Relaxed surfaces of CuSn2Sb3 (Cc)

Miller indices refer to the conventional cell with roughly a = 7.9 Å, b = 13.6 Å, c = 7.8 Å, beta = 110.0°. A slab's termination, or an adsorbate's site, needn't be the most stable one. Unless it was free, the lattice is the bulk crystal's, which may come from another functional.

A (11-1) slab (4 Cu, 12 Sb and 8 Sn atoms), relaxed in r2SCAN+rVV10 with the first 8 atoms held:
24
Lattice="7.7135 0 0 2.5696 8.5143 0 0 0 24.4561" pbc="T T F"
Sb 6.511 4.932 11.132
Sb 5.554 0.576 11.294
Cu 4.147 5.714 11.545
Sn 2.811 1.303 11.609
Sb 2.981 3.873 12.847
Sb 3.891 7.808 12.913
Cu 6.78 0.275 13.48
Sn 7.973 4.39 13.524
Sb 5.193 2.129 7.031
Sb 7.016 7.85 7.154
Cu 3.384 3.413 8.177
Sn 4.436 7.88 8.284
Sb 1.536 2.016 9.129
Sb 3.029 5.666 9.228
Sn 6.461 2.536 9.52
Sn 8.112 6.801 9.614
Sb 8.09 6.948 14.812
Sb 6.802 2.296 14.972
Sn 5.324 7.63 15.346
Sn 4.168 3.289 15.414
Cu 0.956 2.596 16.586
Sn 9.031 5.171 16.925
Sb 4.164 5.624 17.02
Sb 3.039 1.338 17.119

A (11-1) slab (4 Cu, 12 Sb and 8 Sn atoms), relaxed in r2SCAN+rVV10 with the first 8 atoms held:
24
Lattice="7.7135 0 0 2.5696 8.5143 0 0 0 24.1998" pbc="T T F"
Sb 8.134 6.963 10.766
Sb 6.841 2.273 11.013
Sn 5.4 7.571 11.299
Sn 4.223 3.281 11.352
Sb 2.639 1.444 12.847
Sb 4.252 5.603 13.009
Cu 7.989 2.227 13.26
Sn 9.222 6.329 13.324
Sb 6.458 4.202 6.999
Sb 5.944 1.365 7.173
Sn 3.371 1.323 8.122
Cu 4.697 5.543 8.18
Sb 3.981 7.868 8.841
Sb 2.859 3.998 8.948
Cu 6.748 0.301 9.405
Sn 7.771 4.423 9.47
Sb 6.972 0.319 14.631
Sb 7.657 4.328 14.66
Sn 4.187 0.917 15.236
Cu 5.367 5.406 15.292
Sn 3.288 7.092 16.46
Sb 4.533 3.331 16.648
Sn 2 4.515 16.728
Sb 6 7.303 16.937

A (100) slab (6 Cu, 18 Sb and 12 Sn atoms), relaxed in r2SCAN+rVV10 with the first 12 atoms held:
36
Lattice="7.7162 0 0 0 13.3516 0 0 0 22.8242" pbc="T T F"
Sn 6.369 1.098 10.778
Sn 2.511 12.254 10.778
Sn 2.467 3.4 10.912
Cu 6.414 5.601 10.946
Cu 2.556 7.75 10.946
Sn 6.325 9.951 10.912
Sb 1.118 5.784 11.606
Sb 4.976 7.567 11.606
Sb 5.2 3.527 11.718
Sb 1.342 9.824 11.718
Sb 1.216 1.103 12.046
Sb 5.074 12.248 12.046
Sn 7.608 3.368 6.876
Sn 3.75 9.984 6.876
Sn 3.81 5.636 7.088
Sn 7.668 7.715 7.088
Cu 3.855 1.127 7.929
Cu 7.713 12.224 7.929
Sb 6.362 0.988 7.981
Sb 2.503 12.364 7.981
Sb 2.523 3.242 8.09
Sb 6.381 10.11 8.09
Sb 6.362 5.495 8.398
Sb 2.504 7.857 8.398
Sn 1.238 5.539 14.442
Sn 5.096 7.812 14.442
Cu 1.271 1.186 14.552
Sn 5.189 3.317 14.57
Sn 1.331 10.035 14.57
Cu 5.129 12.166 14.552
Sb 3.735 0.882 14.859
Sb 7.593 12.469 14.859
Sb 0.108 3.202 15.599
Sb 3.966 10.149 15.599
Sb 3.816 5.572 15.699
Sb 7.674 7.779 15.699

A (001) slab (4 Cu, 12 Sb and 8 Sn atoms), relaxed in r2SCAN+rVV10 with the first 12 atoms held:
24
Lattice="7.7135 0 0 -3.8419 6.6886 0 0 0 26.3101" pbc="T T F"
Sb 1.322 0.504 10.773
Sb 5.554 2.554 11.022
Sb 1.722 5.178 11.013
Sn 2.811 2.665 11.806
Sn -1.012 5.04 11.81
Cu 6.78 0.532 11.905
Sb 6.841 0.273 14.405
Sb 2.981 2.948 14.646
Sb -1.203 4.964 14.655
Sn 4.223 0.508 15.442
Sn 0.26 2.64 15.439
Cu 4.147 5.019 15.537
Sb 4.074 0.543 7.14
Sb 0.555 2.568 7.315
Sb 4.419 5.197 7.384
Sn 5.555 2.725 8.179
Sn 1.681 5.019 8.168
Cu 1.774 0.548 8.285
Sb 4.188 5.053 18.052
Sb 4.257 0.485 18.269
Sb 0.402 2.85 18.253
Cu 1.683 5.008 18.36
Sn 5.443 2.865 19.415
Sn 1.594 0.499 19.469

A (13-1) slab (6 Cu, 18 Sb and 12 Sn atoms), relaxed in r2SCAN+rVV10 with the first 12 atoms held:
36
Lattice="8.8936 0 0 2.2076 11.5865 0 0 0 22.7822" pbc="T T F"
Cu 4.44 3.231 10.828
Sn 4.351 10.925 10.778
Sn 8.724 3.266 10.881
Cu 6.658 7.049 10.89
Sn 2.049 7.111 10.906
Sn 8.797 10.854 10.879
Sb 6.371 4.644 11.6
Sb 4.374 0.861 11.695
Sb 2.341 4.381 11.674
Sb 4.559 8.232 11.689
Sb 8.821 0.643 12.005
Sb 8.589 8.252 11.962
Sn 6.637 1.848 6.805
Sn 8.804 5.685 6.833
Sn 6.617 9.548 6.874
Sn 4.51 5.625 7.364
Cu 2.234 1.845 7.912
Cu 2.203 9.56 7.877
Sb 4.306 10.931 7.964
Sb 8.947 3.058 8.085
Sb 2.15 7.063 8.058
Sb 8.934 10.829 8.055
Sb 4.442 2.963 8.302
Sb 6.767 7.079 8.366
Sn 6.681 4.62 14.433
Cu 8.92 0.776 14.516
Sn 2.152 4.527 14.52
Cu 8.909 8.382 14.457
Sn 4.423 8.45 14.521
Sn 4.396 0.777 14.557
Sb 1.987 9.898 14.798
Sb 6.865 9.647 15.333
Sb 6.841 1.958 15.419
Sb 8.884 6.055 15.51
Sb 2.03 1.907 15.631
Sb 4.413 5.836 15.708

A (010) slab (4 Cu, 12 Sb and 8 Sn atoms), relaxed in r2SCAN+rVV10:
24
Lattice="7.7283 0 0 -2.5989 7.2653 0 0 0 25.8487" pbc="T T F"
Sb -0.023 2.811 7.103
Sb 2.401 6.191 7.083
Sn 7.437 0.115 7.787
Cu 2.141 3.822 7.883
Sb 3.784 2.702 9.397
Sn 1.352 7.126 9.52
Sn -1.182 3.422 9.6
Sb -1.348 6.274 9.841
Sn 2.504 3.452 11.822
Sb 2.818 6.293 11.821
Cu -2.553 7.214 11.859
Sb -0.119 2.446 12.036
Sb -1.419 6.078 13.813
Sb 4.117 2.66 14.028
Cu -1.253 3.582 13.989
Sn 1.205 7.085 14.027
Sb -0.048 2.641 16.007
Sn -2.482 7.055 16.249
Sn 2.651 3.493 16.329
Sb 2.485 6.335 16.451
Cu 3.441 0.189 17.965
Sn 6.138 3.747 18.061
Sb -1.323 6.444 18.746
Sb 3.701 2.558 18.766

A (021) slab (12 Cu, 36 Sb and 24 Sn atoms), relaxed in r2SCAN+rVV10 with the first 30 atoms held:
72
Lattice="9.9475 0 0 -1.966 15.331 0 0 0 29.0271" pbc="T T F"
Sb -0.196 4.964 11.474
Sb -1.179 12.63 11.474
Cu 0.777 2.693 12.056
Cu -0.206 10.358 12.056
Sb 3.772 6.783 12.307
Sb 2.789 14.449 12.307
Cu 4.706 4.507 12.931
Cu 3.723 12.172 12.931
Sb 8.832 1.305 12.986
Sb 7.849 8.97 12.986
Sb 2.701 3.135 13.613
Sb 1.718 10.8 13.613
Sn 8.602 6.318 13.704
Sn 7.619 13.984 13.704
Sn 3.65 0.619 14.464
Sn 2.667 8.285 14.464
Sb 6.385 4.917 14.758
Sb 5.402 12.583 14.758
Sn 7.611 2.437 15.305
Sn 6.628 10.103 15.305
Sb 0.627 6.734 15.723
Sb -0.356 14.399 15.723
Sn 1.717 4.125 16.07
Sn 0.734 11.791 16.07
Sb 5.762 0.557 16.389
Sb 4.779 8.222 16.389
Cu 5.752 5.951 16.971
Cu 4.769 13.616 16.971
Sb -0.216 2.376 17.223
Sb -1.199 10.041 17.223
Sb 9.418 3.658 7.586
Sb -1.071 11.185 7.656
Sb 1.92 5.192 7.839
Sb 1.222 13.051 7.84
Sn 3.009 10.578 8.284
Sn 3.656 2.861 8.375
Cu 9.25 1.356 8.671
Sb 6.635 7.462 8.664
Sb 5.45 14.895 8.743
Cu 8.596 8.989 8.878
Cu 3.461 13.197 9.166
Sn 6.904 12.46 9.399
Sn 7.708 4.926 9.51
Sb 1.512 1.656 9.896
Sb 0.859 9.498 9.964
Sn 1.651 6.729 10.257
Sn 0.686 14.422 10.321
Sb 5.473 3.48 10.672
Sb 4.664 11.19 10.701
Sn 5.711 8.526 11.113
Sn 6.661 0.911 11.165
Cu 0.695 0.074 17.84
Cu -0.391 7.72 17.829
Sb 2.856 12.275 17.813
Sb 3.769 4.679 17.919
Sb 6.914 13.72 18.532
Sn 4.568 1.997 18.601
Sb 7.588 6.343 18.649
Sn 3.684 9.7 18.559
Sn 8.723 3.85 19.455
Sb 1.319 8.495 19.534
Sb 2.476 0.313 19.611
Sn 7.763 11.187 19.598
Sn 4.738 14.567 20.044
Sn 1.901 13.204 20.302
Sn 2.803 6.012 20.355
Sb 6.633 2.086 20.555
Sb 5.5 9.759 20.727
Cu 1.787 2.266 20.935
Sn 5.835 6.854 20.913
Sb 0.299 10.76 21.141
Sb 0.713 4.385 21.537
